Relaxed point defects in C3OF2 (P21/c)

Each is one defect in a periodic cell, named by the atoms that it adds and removes. Nearby atoms may have rearranged, and its site needn't be the most stable one. Unless it was free, the lattice is the bulk crystal's, which may come from another functional.

Te in place of one C atom (C47F32O16Te, charge +2), loosely relaxed in r2SCAN+rVV10:
96
Lattice="0 10.3212 0 -3.8427 5.1606 -8.1006 -13.0823 0 0.1933" pbc="T T T"
C -5.112 11.193 -8.057
C -9.162 9.509 -7.998
F -6.16 11.991 -7.979
F -8.138 13.801 -8.029
C -11.325 6.133 -7.908
C -15.839 9.603 -7.865
C -11.456 11.183 -7.873
C -9.125 14.68 -7.926
F -12.329 7.012 -7.772
F -12.485 12.015 -7.717
C -4.012 6.369 -7.539
C -9.121 10.568 -7.173
C -3.945 11.582 -7.243
C -9.062 5.431 -7.117
C -10.154 6.409 -7.056
C -15.861 10.674 -7.064
C -10.263 11.49 -7.067
O -4.048 7.174 -6.661
O -3.904 12.658 -6.66
F -8.065 10.852 -6.425
F -14.547 5.518 -6.348
F -8.02 5.685 -6.34
O -10.122 7.401 -6.339
F -14.832 11.012 -6.314
O -10.217 12.482 -6.347
O -5.374 4.736 -5.561
O -11.821 4.776 -5.564
F -13.973 13.437 -5.63
O -5.353 9.926 -5.506
O -12.047 9.877 -5.384
F -14.053 8.055 -5.341
F -7.514 13.395 -5.343
F -7.571 8.378 -5.205
C -11.8 3.753 -4.9
C -5.291 3.75 -4.84
C -5.293 8.936 -4.783
C -12.954 13.152 -4.849
C -11.912 8.867 -4.706
C -6.409 13.127 -4.666
C -12.956 7.829 -4.633
C -6.446 8.038 -4.596
F -3.047 4.29 -4.28
F -3.019 9.412 -4.282
C -4.056 3.452 -4.083
F -9.602 4.241 -4.142
C -4.044 8.588 -4.08
C -10.632 3.436 -4.034
F -9.788 9.607 -3.95
C -12.971 12.12 -3.988
C -10.707 8.656 -3.874
C -12.814 6.741 -3.847
C -6.346 6.934 -3.831
F -14.004 11.304 -3.842
C -6.314 12.065 -3.846
F -13.752 5.82 -3.719
F -7.366 6.114 -3.631
F -7.323 11.227 -3.645
C -3.96 2.39 -3.266
C -3.945 7.47 -3.34
C -10.672 2.404 -3.175
C -11.589 6.51 -3.051
C -5.093 6.566 -3.144
C -10.554 7.56 -3.104
C -5.075 11.764 -3.103
C -11.849 11.89 -3.092
F -2.812 7.103 -2.762
F -2.853 2.112 -2.589
O -5.006 5.555 -2.461
O -11.453 5.494 -2.381
F -9.477 7.359 -2.362
O -4.967 10.758 -2.412
F -9.665 2.108 -2.348
O -11.954 10.966 -2.245
F -2.278 9.438 -1.561
F -2.246 4.607 -1.536
O -13.366 7.742 -1.457
O -6.573 3.025 -1.393
F -8.722 4.67 -1.326
O -6.569 8.2 -1.308
F -8.676 9.908 -1.277
O -13.135 3.011 -1.23
C -1.174 9.814 -0.959
C -13.161 8.832 -0.912
C -1.237 4.946 -0.76
C -6.514 4.036 -0.704
C -13.143 4.063 -0.589
C -7.654 4.966 -0.597
C -6.472 9.225 -0.648
C -7.568 10.208 -0.58
C -11.854 9.136 -0.346
C -1.257 0.61 -0.175
F -2.414 1.236 -0.063
F -11.053 8.143 -0.123
Te -11.132 0.785 -0.039
F -4.301 3.506 -0.034
F -10.925 3.641 0.16

Te in place of one C atom (C47F32O16Te), loosely relaxed in r2SCAN+rVV10:
96
Lattice="0 10.3212 0 -3.8427 5.1606 -8.1006 -13.0823 0 0.1933" pbc="T T T"
C -5.119 11.14 -8.074
F -8.196 13.741 -8.006
C -11.331 6.146 -7.939
C -9.176 9.495 -7.95
C -11.446 11.211 -7.921
F -6.174 11.93 -7.907
C -9.16 14.648 -7.922
Te -15.078 5.725 -7.805
F -12.306 7.05 -7.824
F -12.46 12.061 -7.804
C -4.052 6.507 -7.576
C -15.838 10.625 -7.255
C -3.913 11.514 -7.317
C -9.088 5.391 -7.107
C -10.169 6.383 -7.065
C -9.149 10.559 -7.135
C -10.272 11.507 -7.083
O -4.098 7.423 -6.794
O -3.876 12.52 -6.61
F -14.753 10.924 -6.55
O -10.229 12.513 -6.383
F -8.057 5.621 -6.307
O -10.121 7.373 -6.347
F -8.118 10.833 -6.349
F -14.941 5.696 -5.898
F -13.977 13.417 -5.656
O -11.881 4.8 -5.58
O -5.284 4.739 -5.51
O -5.46 9.907 -5.468
O -11.954 9.932 -5.436
F -14.013 8.192 -5.295
F -7.452 13.431 -5.34
F -7.605 8.264 -5.236
C -11.845 3.795 -4.881
C -5.211 3.731 -4.82
C -5.354 8.894 -4.788
C -12.965 13.163 -4.841
C -11.846 8.953 -4.703
C -6.348 13.126 -4.669
C -6.472 7.949 -4.62
C -12.912 7.953 -4.581
F -3.093 9.423 -4.293
F -2.966 4.227 -4.221
F -9.647 4.321 -4.152
C -3.989 3.402 -4.059
C -4.092 8.565 -4.101
C -10.68 3.505 -4.016
F -9.686 9.674 -4.041
C -12.958 12.118 -3.999
C -6.349 6.854 -3.858
C -10.632 8.747 -3.893
F -13.96 11.256 -3.904
C -6.285 12.068 -3.851
C -12.777 6.897 -3.762
F -7.346 5.998 -3.658
F -13.716 5.981 -3.587
F -7.323 11.261 -3.637
C -3.916 2.323 -3.268
C -3.966 7.463 -3.349
C -10.688 2.475 -3.159
C -5.095 6.538 -3.158
C -10.476 7.671 -3.11
C -5.057 11.736 -3.11
C -11.824 11.883 -3.095
C -11.531 6.648 -3.006
F -2.836 7.134 -2.742
F -2.812 2.007 -2.602
F -9.666 2.197 -2.35
O -4.997 5.544 -2.449
O -11.37 5.61 -2.379
F -9.355 7.434 -2.439
O -4.988 10.737 -2.402
O -11.829 10.904 -2.339
F -2.403 4.573 -1.468
O -13.258 3.008 -1.42
O -6.551 3.033 -1.384
F -8.689 4.694 -1.387
O -6.581 8.219 -1.354
F -2.305 9.424 -1.393
F -8.637 9.984 -1.397
O -13.411 7.782 -1.344
C -1.315 4.893 -0.767
C -1.194 9.839 -0.803
C -13.243 4.028 -0.718
C -6.507 4.044 -0.693
C -13.18 8.835 -0.7
C -6.491 9.235 -0.677
C -7.638 4.985 -0.632
C -7.57 10.238 -0.638
F -11.026 8.07 -0.269
C -1.281 0.708 -0.156
F -2.471 1.321 -0.052
F -11 3.562 -0.084
C -12.049 4.389 0.049
C -11.965 9.026 -0.03
F -4.332 3.468 0.06

Te in place of one C atom (C47F32O16Te, charge +1, atomic moments summing to 0.7 μB), loosely relaxed in r2SCAN+rVV10:
96
Lattice="0 10.3212 0 -3.8427 5.1606 -8.1006 -13.0823 0 0.1933" pbc="T T T"
C -5.126 11.147 -8.062
C -9.169 9.514 -7.978
F -8.138 13.756 -8.011
C -11.301 6.123 -7.909
C -11.462 11.195 -7.886
F -6.176 11.945 -7.948
C -9.111 14.653 -7.921
F -12.296 7.007 -7.767
F -12.49 12.03 -7.745
C -3.996 6.471 -7.583
C -3.947 11.527 -7.261
C -9.037 5.404 -7.115
C -10.128 6.385 -7.059
C -15.86 10.63 -7.12
C -9.143 10.567 -7.147
C -10.282 11.493 -7.058
O -4.043 7.33 -6.747
O -3.909 12.581 -6.638
F -8.102 10.846 -6.375
F -14.823 10.95 -6.367
F -7.997 5.649 -6.332
O -10.085 7.378 -6.344
O -10.243 12.484 -6.335
F -14.739 5.566 -6.122
O -5.35 4.737 -5.552
O -11.826 4.756 -5.562
F -13.947 13.385 -5.625
O -5.407 9.907 -5.498
F -14.026 8.105 -5.369
O -12.001 9.894 -5.411
F -7.507 13.414 -5.334
F -7.591 8.32 -5.221
C -11.796 3.747 -4.873
C -5.27 3.746 -4.837
C -5.325 8.909 -4.791
C -12.928 13.124 -4.827
C -12.933 7.862 -4.651
C -11.876 8.884 -4.728
C -6.397 13.132 -4.664
C -6.463 7.993 -4.603
F -3.023 4.277 -4.279
F -3.055 9.406 -4.304
C -4.036 3.441 -4.086
F -9.608 4.277 -4.112
C -4.071 8.569 -4.097
C -10.634 3.46 -3.993
F -9.741 9.619 -3.996
C -12.928 12.092 -3.968
C -12.802 6.788 -3.855
C -10.67 8.671 -3.904
C -6.354 6.894 -3.842
F -13.943 11.251 -3.836
C -6.306 12.073 -3.847
F -13.746 5.872 -3.697
F -7.362 6.052 -3.642
F -7.325 11.243 -3.634
C -3.943 2.373 -3.282
C -3.959 7.465 -3.345
C -10.66 2.437 -3.124
C -11.575 6.556 -3.063
C -5.1 6.555 -3.148
C -10.52 7.582 -3.135
C -5.068 11.763 -3.111
C -11.811 11.881 -3.054
F -2.827 7.117 -2.749
F -2.83 2.078 -2.618
O -5.007 5.552 -2.452
O -11.447 5.542 -2.388
F -9.428 7.361 -2.415
O -4.972 10.761 -2.41
F -9.655 2.168 -2.287
O -11.886 10.943 -2.227
F -2.295 4.591 -1.546
F -2.325 9.499 -1.503
O -6.571 3.029 -1.377
O -13.431 7.819 -1.442
O -13.164 3.028 -1.343
F -8.715 4.68 -1.346
O -6.553 8.193 -1.312
F -8.632 9.928 -1.323
C -1.214 9.873 -0.898
C -1.265 4.925 -0.785
C -13.211 8.871 -0.834
C -6.514 4.045 -0.695
C -13.171 4.058 -0.668
C -6.454 9.218 -0.652
C -7.653 4.977 -0.607
C -7.542 10.209 -0.599
F -11.063 8.089 -0.257
C -1.26 0.703 -0.179
C -11.929 9.091 -0.212
F -2.416 1.346 -0.055
F -4.307 3.511 -0.002
Te -11.167 0.691 0.109
F -10.952 3.604 0.057
C -12.014 4.415 0.16

Te in place of one C atom (C47F32O16Te, charge -2), loosely relaxed in r2SCAN+rVV10:
96
Lattice="0 10.3212 0 -3.8427 5.1606 -8.1006 -13.0823 0 0.1933" pbc="T T T"
C -5.101 6.027 -7.995
C -11.404 6.269 -7.985
C -11.485 11.28 -7.951
F -12.312 7.24 -7.908
F -5.993 12.011 -7.92
F -12.525 12.092 -7.769
C -15.862 14.312 -7.813
C -3.757 11.471 -7.351
C -9.151 5.496 -7.272
C -15.727 10.551 -7.333
C -9.153 10.697 -7.307
C -10.199 6.504 -7.189
C -10.282 11.61 -7.179
C -4.097 6.569 -7.136
F -14.318 6.199 -6.966
O -4.062 7.713 -6.727
F -8.04 5.722 -6.564
F -14.621 10.789 -6.624
F -8.071 10.976 -6.582
O -3.705 12.44 -6.586
O -10.092 7.522 -6.495
O -10.24 12.611 -6.46
Te -15.715 5.16 -6.116
O -4.748 4.555 -5.495
O -11.91 4.657 -5.483
F -13.942 13.194 -5.475
F -7.195 13.661 -5.502
O -11.876 9.954 -5.429
O -5.361 9.989 -5.435
F -14.054 8.327 -5.269
F -7.53 8.329 -5.338
C -11.806 3.652 -4.78
C -4.967 3.554 -4.713
C -6.423 8.016 -4.66
C -11.812 8.938 -4.74
C -5.319 8.964 -4.741
C -12.883 12.992 -4.682
C -6.217 13.186 -4.714
C -12.935 8.004 -4.622
F -9.603 4.236 -4.117
F -3.103 9.448 -4.05
F -9.612 9.493 -4.065
C -10.616 3.386 -3.963
C -6.317 6.854 -3.982
C -10.611 8.622 -3.957
C -4.126 8.59 -3.988
F -7.582 11.418 -3.994
C -6.401 12.044 -3.996
C -3.962 3.018 -3.86
F -7.333 5.983 -3.918
C -12.835 6.9 -3.869
F -2.765 3.643 -3.847
C -12.834 11.961 -3.829
F -13.851 6.041 -3.732
F -13.844 11.106 -3.69
C -4.026 7.431 -3.302
C -5.118 6.48 -3.244
C -10.529 7.528 -3.183
C -5.362 11.461 -3.185
C -4.132 12.197 -3.16
C -10.557 2.351 -3.108
C -11.626 6.566 -3.111
C -11.651 11.704 -2.994
O -5.056 5.417 -2.601
F -2.918 7.134 -2.607
O -5.51 10.375 -2.571
O -11.55 5.521 -2.466
F -9.439 7.25 -2.47
F -3.127 11.723 -2.425
F -9.488 2.134 -2.348
O -11.582 10.699 -2.29
O -13.303 2.982 -1.461
O -6.606 3.146 -1.52
F -2.358 4.65 -1.461
F -8.799 4.747 -1.353
O -13.289 8.08 -1.332
O -6.833 8.237 -1.315
F -2.244 9.642 -1.258
F -8.867 10.034 -1.251
C -13.215 3.999 -0.766
C -6.562 4.143 -0.807
C -1.236 4.929 -0.796
C -7.701 5.051 -0.66
C -6.688 9.282 -0.685
C -7.742 10.3 -0.591
C -13.162 9.007 -0.493
C -1.187 9.991 -0.538
F -10.983 3.452 -0.181
F -2.337 1.655 -0.051
F -4.355 3.609 -0.128
F -4.48 8.66 -0.073
C -11.986 4.316 -0.033
C -5.367 4.463 -0.012
C -1.133 6.012 -0.006
F -11.01 8.286 0.059
C -5.448 9.567 0.054

Te in place of one C atom (C47F32O16Te, charge +1, atomic moments summing to 0.6 μB), loosely relaxed in HSE06:
96
Lattice="0 10.3212 0 -3.8427 5.1606 -8.1006 -13.0823 0 0.1933" pbc="T T T"
C -9.171 9.52 -7.976
C -5.144 11.133 -8.039
F -8.145 13.748 -8.033
C -11.293 6.109 -7.904
C -11.471 11.185 -7.902
F -6.179 11.931 -7.908
C -9.103 14.645 -7.935
F -12.276 6.99 -7.76
F -12.492 12.012 -7.764
C -3.978 6.477 -7.573
C -3.96 11.495 -7.241
C -9.024 5.384 -7.13
C -10.116 6.359 -7.06
C -15.872 10.603 -7.117
C -9.154 10.564 -7.148
C -10.296 11.482 -7.071
O -4.015 7.319 -6.73
O -3.919 12.529 -6.607
F -7.988 5.627 -6.358
F -8.132 10.845 -6.369
F -14.844 10.914 -6.366
O -10.264 12.466 -6.355
O -10.072 7.334 -6.337
F -14.745 5.53 -6.128
O -11.834 4.709 -5.558
O -5.317 4.714 -5.557
F -13.932 13.347 -5.6
O -5.403 9.881 -5.507
F -14.004 8.088 -5.379
O -11.99 9.865 -5.434
F -7.482 13.431 -5.335
F -7.572 8.308 -5.243
C -11.795 3.72 -4.861
C -5.25 3.736 -4.839
C -5.322 8.894 -4.801
C -12.926 13.097 -4.802
C -12.923 7.857 -4.656
C -11.866 8.873 -4.743
C -6.388 13.14 -4.664
C -6.461 7.983 -4.617
F -3.01 4.245 -4.28
F -3.065 9.391 -4.311
C -4.022 3.425 -4.086
F -9.615 4.263 -4.127
C -4.072 8.561 -4.102
C -10.625 3.445 -3.995
F -9.743 9.619 -4.021
C -12.794 6.802 -3.85
C -10.658 8.673 -3.922
C -12.918 12.081 -3.938
C -6.359 6.9 -3.848
F -13.915 11.233 -3.8
C -6.311 12.092 -3.846
F -13.729 5.893 -3.683
F -7.357 6.062 -3.649
F -7.327 11.275 -3.636
C -3.944 2.366 -3.281
C -3.968 7.475 -3.34
C -10.64 2.435 -3.124
C -11.567 6.583 -3.06
C -5.11 6.57 -3.147
C -10.509 7.6 -3.145
C -5.078 11.772 -3.111
C -11.795 11.887 -3.03
F -2.853 7.134 -2.73
F -2.846 2.06 -2.618
O -11.441 5.588 -2.374
O -5.02 5.58 -2.448
F -9.428 7.387 -2.425
O -4.994 10.779 -2.414
F -9.638 2.165 -2.304
O -11.855 10.974 -2.192
F -2.31 4.606 -1.531
O -13.459 7.885 -1.457
F -2.337 9.562 -1.497
O -13.189 3.062 -1.361
O -6.555 3.051 -1.384
F -8.695 4.676 -1.367
O -6.55 8.214 -1.329
F -8.621 9.937 -1.312
C -1.236 9.923 -0.887
C -1.288 4.932 -0.773
C -13.241 8.913 -0.833
C -13.193 4.071 -0.674
C -6.508 4.055 -0.701
C -6.45 9.222 -0.661
C -7.651 4.977 -0.622
C -7.538 10.208 -0.596
F -11.108 8.117 -0.265
C -1.263 0.738 -0.165
C -11.958 9.115 -0.207
F -2.388 1.411 -0.031
F -4.318 3.521 0.007
F -10.976 3.607 0.017
Te -11.177 0.686 0.142
C -12.027 4.411 0.147

Te in place of one C atom (C47F32O16Te), loosely relaxed in HSE06:
96
Lattice="0 10.3212 0 -3.8427 5.1606 -8.1006 -13.0823 0 0.1933" pbc="T T T"
C -5.13 11.13 -8.068
C -9.173 9.504 -7.953
F -8.198 13.75 -8.021
C -11.333 6.133 -7.933
C -11.453 11.2 -7.922
F -6.175 11.912 -7.891
C -9.153 14.651 -7.931
Te -15.116 5.728 -7.783
F -12.302 7.028 -7.815
F -12.461 12.041 -7.802
C -4.047 6.501 -7.565
C -3.927 11.489 -7.299
C -15.844 10.61 -7.244
C -9.084 5.383 -7.117
C -10.169 6.367 -7.067
C -9.152 10.556 -7.137
C -10.28 11.493 -7.086
O -4.094 7.415 -6.79
O -3.898 12.467 -6.577
F -14.778 10.908 -6.533
O -10.242 12.488 -6.389
F -8.062 5.613 -6.323
O -10.121 7.344 -6.346
F -8.136 10.832 -6.349
F -14.937 5.69 -5.906
O -11.884 4.775 -5.58
F -13.966 13.409 -5.64
O -5.281 4.718 -5.502
O -5.453 9.878 -5.479
O -11.943 9.903 -5.444
F -13.995 8.187 -5.29
F -7.448 13.437 -5.33
F -7.587 8.255 -5.247
C -11.842 3.784 -4.879
C -5.213 3.72 -4.814
C -5.347 8.877 -4.798
C -12.964 13.156 -4.831
C -11.837 8.939 -4.71
C -6.357 13.127 -4.662
C -12.908 7.949 -4.577
C -6.469 7.942 -4.626
F -3.097 9.405 -4.31
F -2.974 4.206 -4.222
F -9.654 4.324 -4.165
C -3.991 3.389 -4.059
C -4.087 8.555 -4.112
F -9.683 9.655 -4.061
C -10.672 3.506 -4.026
C -12.949 12.121 -3.992
C -6.353 6.862 -3.858
C -10.621 8.737 -3.907
F -13.939 11.261 -3.887
C -12.78 6.907 -3.755
C -6.298 12.075 -3.849
F -7.341 6.011 -3.654
F -13.71 5.997 -3.575
F -7.327 11.273 -3.642
C -3.969 7.469 -3.35
C -3.928 2.318 -3.271
C -10.672 2.482 -3.176
C -5.101 6.554 -3.155
C -10.47 7.677 -3.116
C -5.072 11.739 -3.112
C -11.809 11.891 -3.1
C -11.532 6.666 -3.006
F -2.855 7.143 -2.736
F -2.837 1.996 -2.607
F -9.656 2.204 -2.379
O -11.372 5.641 -2.375
O -5.007 5.575 -2.442
F -9.363 7.443 -2.443
O -5.008 10.748 -2.41
O -11.805 10.929 -2.342
F -2.387 4.577 -1.474
O -13.249 3.051 -1.437
O -6.54 3.055 -1.387
F -8.671 4.692 -1.391
O -6.576 8.239 -1.355
F -2.295 9.44 -1.388
F -8.629 9.985 -1.384
O -13.411 7.815 -1.336
C -1.316 4.905 -0.772
C -1.202 9.857 -0.79
C -13.236 4.048 -0.727
C -6.501 4.054 -0.697
C -13.179 8.854 -0.689
C -6.487 9.243 -0.679
C -7.635 4.986 -0.634
C -7.57 10.236 -0.632
F -11.028 8.1 -0.259
C -1.287 0.715 -0.147
F -2.457 1.343 -0.05
F -11.005 3.576 -0.093
C -12.044 4.395 0.048
C -11.97 9.044 -0.027
F -4.335 3.485 0.054

Te in place of one C atom (C47F32O16Te, charge +2), loosely relaxed in HSE06:
96
Lattice="0 10.3212 0 -3.8427 5.1606 -8.1006 -13.0823 0 0.1933" pbc="T T T"
C -5.125 11.168 -8.063
C -9.171 9.522 -7.995
F -6.162 11.965 -7.989
C -11.321 6.12 -7.883
F -14.783 8.807 -7.928
C -11.481 11.175 -7.884
C -9.115 14.68 -7.938
C -15.847 9.602 -7.849
F -12.324 6.982 -7.732
F -12.507 11.997 -7.732
C -3.993 6.367 -7.518
C -3.963 11.561 -7.25
C -9.145 10.57 -7.171
C -9.04 5.421 -7.132
C -10.296 11.476 -7.069
C -10.139 6.386 -7.049
C -15.878 10.657 -7.044
O -3.913 12.642 -6.699
O -3.988 7.117 -6.609
F -14.488 5.472 -6.44
F -7.997 5.672 -6.371
F -8.109 10.86 -6.415
O -10.106 7.355 -6.318
F -14.868 11.001 -6.289
O -10.267 12.451 -6.34
O -11.82 4.716 -5.567
O -5.337 4.7 -5.599
F -13.957 13.392 -5.603
O -5.349 9.881 -5.531
F -14.013 8.043 -5.381
O -12.021 9.853 -5.387
F -7.493 13.417 -5.348
F -7.566 8.373 -5.218
C -11.793 3.713 -4.895
C -5.268 3.738 -4.858
C -5.298 8.913 -4.793
C -12.946 13.113 -4.829
C -12.934 7.815 -4.661
C -11.887 8.847 -4.721
C -6.4 13.14 -4.67
C -6.457 8.03 -4.598
F -3.028 4.275 -4.315
F -3.033 9.378 -4.299
F -9.605 4.211 -4.152
C -4.034 3.447 -4.105
C -4.056 8.566 -4.086
C -10.621 3.411 -4.033
C -12.953 12.095 -3.964
C -12.804 6.742 -3.874
C -10.689 8.644 -3.882
F -9.783 9.596 -3.947
C -6.369 6.941 -3.831
F -13.966 11.271 -3.804
C -6.314 12.095 -3.846
F -13.739 5.829 -3.743
F -7.383 6.125 -3.631
F -7.32 11.267 -3.636
C -3.949 2.402 -3.284
C -3.964 7.471 -3.334
C -10.662 2.397 -3.164
C -11.59 6.522 -3.065
C -5.119 6.58 -3.142
C -10.55 7.564 -3.105
C -5.075 11.794 -3.111
C -11.835 11.892 -3.072
F -2.845 7.105 -2.744
F -2.853 2.114 -2.609
O -5.037 5.581 -2.457
O -11.464 5.522 -2.387
O -4.974 10.802 -2.415
F -9.667 2.112 -2.334
F -9.498 7.368 -2.34
O -11.938 10.991 -2.201
F -2.296 9.496 -1.551
F -2.236 4.578 -1.534
O -13.343 7.831 -1.484
O -6.581 3.038 -1.372
F -8.722 4.659 -1.333
O -6.572 8.228 -1.31
O -13.127 3 -1.189
F -8.683 9.92 -1.232
C -1.201 9.862 -0.953
C -13.189 8.9 -0.929
C -1.243 4.931 -0.76
C -6.521 4.047 -0.698
C -13.148 4.057 -0.572
C -7.668 4.966 -0.604
C -6.471 9.237 -0.646
C -7.57 10.209 -0.559
C -11.854 9.221 -0.365
C -1.256 0.645 -0.166
Te -11.138 0.86 -0.08
F -2.369 1.313 -0.053
F -11.116 8.237 -0.051
F -4.316 3.527 -0.023
F -4.3 8.639 0.052

Te in place of one C atom (C47F32O16Te, charge -2), loosely relaxed in HSE06:
96
Lattice="0 10.3212 0 -3.8427 5.1606 -8.1006 -13.0823 0 0.1933" pbc="T T T"
C -4.985 11.14 -8.064
C -5.125 5.942 -8.037
F -12.327 7.167 -7.901
C -11.482 11.275 -7.933
F -5.979 11.985 -7.872
C -15.866 14.285 -7.764
F -12.499 12.092 -7.729
C -9.136 5.478 -7.314
C -15.73 10.492 -7.307
C -9.144 10.651 -7.314
C -3.764 11.408 -7.3
C -10.214 6.449 -7.194
C -10.27 11.566 -7.16
C -4.153 6.497 -7.143
F -14.421 6.214 -6.928
O -4.142 7.645 -6.768
F -8.058 5.707 -6.581
F -14.63 10.726 -6.609
F -8.069 10.917 -6.6
O -10.136 7.421 -6.453
O -3.694 12.353 -6.532
O -10.213 12.534 -6.419
Te -15.8 5.128 -6.091
O -11.882 4.685 -5.455
O -5.364 9.958 -5.467
F -13.888 13.229 -5.485
F -7.179 13.724 -5.475
O -4.709 4.591 -5.44
O -11.867 9.948 -5.447
F -14.013 8.333 -5.27
F -7.551 8.356 -5.302
C -11.774 3.685 -4.771
C -4.963 3.561 -4.679
C -11.796 8.964 -4.736
C -5.335 8.966 -4.742
C -12.856 13.022 -4.686
C -6.207 13.226 -4.703
C -12.918 8.032 -4.601
C -6.45 8.039 -4.635
F -9.589 4.286 -4.111
F -3.102 9.397 -4.118
F -9.616 9.572 -4.087
C -6.351 6.884 -3.963
C -4.134 8.573 -4.016
F -7.619 11.49 -4.038
C -6.416 12.066 -4.016
C -3.986 2.982 -3.852
C -10.583 3.436 -3.949
F -7.372 6.036 -3.883
C -10.591 8.699 -3.94
F -2.77 3.556 -3.826
C -12.822 6.968 -3.811
C -12.818 12.013 -3.825
F -13.805 6.098 -3.663
F -13.806 11.154 -3.685
C -4.042 7.42 -3.334
C -5.151 6.499 -3.239
C -5.413 11.437 -3.23
C -4.181 12.137 -3.191
C -10.533 2.421 -3.089
C -10.507 7.646 -3.131
C -11.604 6.675 -3.041
C -11.637 11.776 -2.979
F -2.933 7.105 -2.666
O -5.106 5.462 -2.573
O -5.589 10.323 -2.648
F -3.178 11.624 -2.488
O -11.494 5.643 -2.411
F -9.435 7.383 -2.414
F -9.489 2.197 -2.325
O -11.56 10.789 -2.279
O -13.3 3.038 -1.516
O -6.656 3.166 -1.521
F -2.355 4.663 -1.446
F -8.792 4.802 -1.363
O -13.216 8.025 -1.312
O -6.812 8.222 -1.315
F -2.176 9.563 -1.347
F -8.808 10.039 -1.341
C -13.222 4.007 -0.774
C -6.582 4.152 -0.82
C -1.25 4.921 -0.768
C -6.642 9.292 -0.76
C -7.707 5.077 -0.664
C -7.705 10.3 -0.667
C -1.168 9.923 -0.582
C -13.12 8.957 -0.475
F -10.995 3.445 -0.229
F -4.393 3.571 -0.157
F -2.352 1.557 -0.121
F -4.445 8.682 -0.142
C -11.991 4.29 -0.03
C -5.377 4.436 -0.025
C -5.405 9.581 -0.019
C -7.562 1.068 0.09
F -10.995 8.275 0.144
